Relaxed crystal structures

Na2CuAs (Cmcm), relaxed in r2SCAN:
{"group": "Cmcm", "cell": {"a": 8.822, "b": 7.16, "c": 5.269}, "sites": [["Na", "8g", 0.174, 0.3545, 0.25], ["Cu", "4a", 0, 0, 0], ["As", "4c", 0, 0.7328, 0.25]]}

KCuO2 (Cmcm), relaxed in r2SCAN:
{"group": "Cmcm", "cell": {"a": 4.914, "b": 11.912, "c": 5.392}, "sites": [["K", "4c", 0, 0.6838, 0.25], ["Cu", "4a", 0, 0, 0], ["O", "4c", 0, 0.1034, 0.25], ["O", "4c", 0, 0.898, 0.25]]}

KCuCl2 (I4/mcm), relaxed in r2SCAN:
{"group": "I4/mcm", "cell": {"a": 7.356, "c": 7.727}, "sites": [["K", "4a", 0, 0, 0.25], ["Cu", "4d", 0, 0.5, 0], ["Cl", "8h", 0.2037, 0.7037, 0]]}

KCuCl2 (I-42m), relaxed in r2SCAN:
{"group": "I-42m", "cell": {"a": 7.39, "c": 7.672}, "sites": [["K", "4c", 0, 0.5, 0], ["Cu", "4e", 0, 0, 0.1759], ["Cl", "8i", 0.2017, 0.2017, 0.2179]]}

KCuF2 (I-42m), relaxed in r2SCAN:
{"group": "I-42m", "cell": {"a": 6.236, "c": 6.618}, "sites": [["K", "4c", 0, 0.5, 0], ["Cu", "4e", 0, 0, 0.2097], ["F", "8i", 0.2075, 0.2075, 0.2305]]}

NaCuCl2 (R-3m), relaxed in r2SCAN:
{"group": "R-3m", "cell": {"a": 4.119, "c": 21.346}, "sites": [["Na", "3b", 0, 0, 0.5], ["Cu", "3a", 0, 0, 0], ["Cl", "6c", 0, 0, 0.0985]]}

KCuS2 (C2/c), relaxed in r2SCAN:
{"group": "C2/c", "cell": {"a": 7.069, "b": 7.923, "c": 7.726, "beta": 92.04}, "sites": [["K", "4e", 0, 0.6071, 0.25], ["Cu", "4a", 0, 0, 0], ["S", "8f", 0.0794, 0.2248, 0.1343]]}
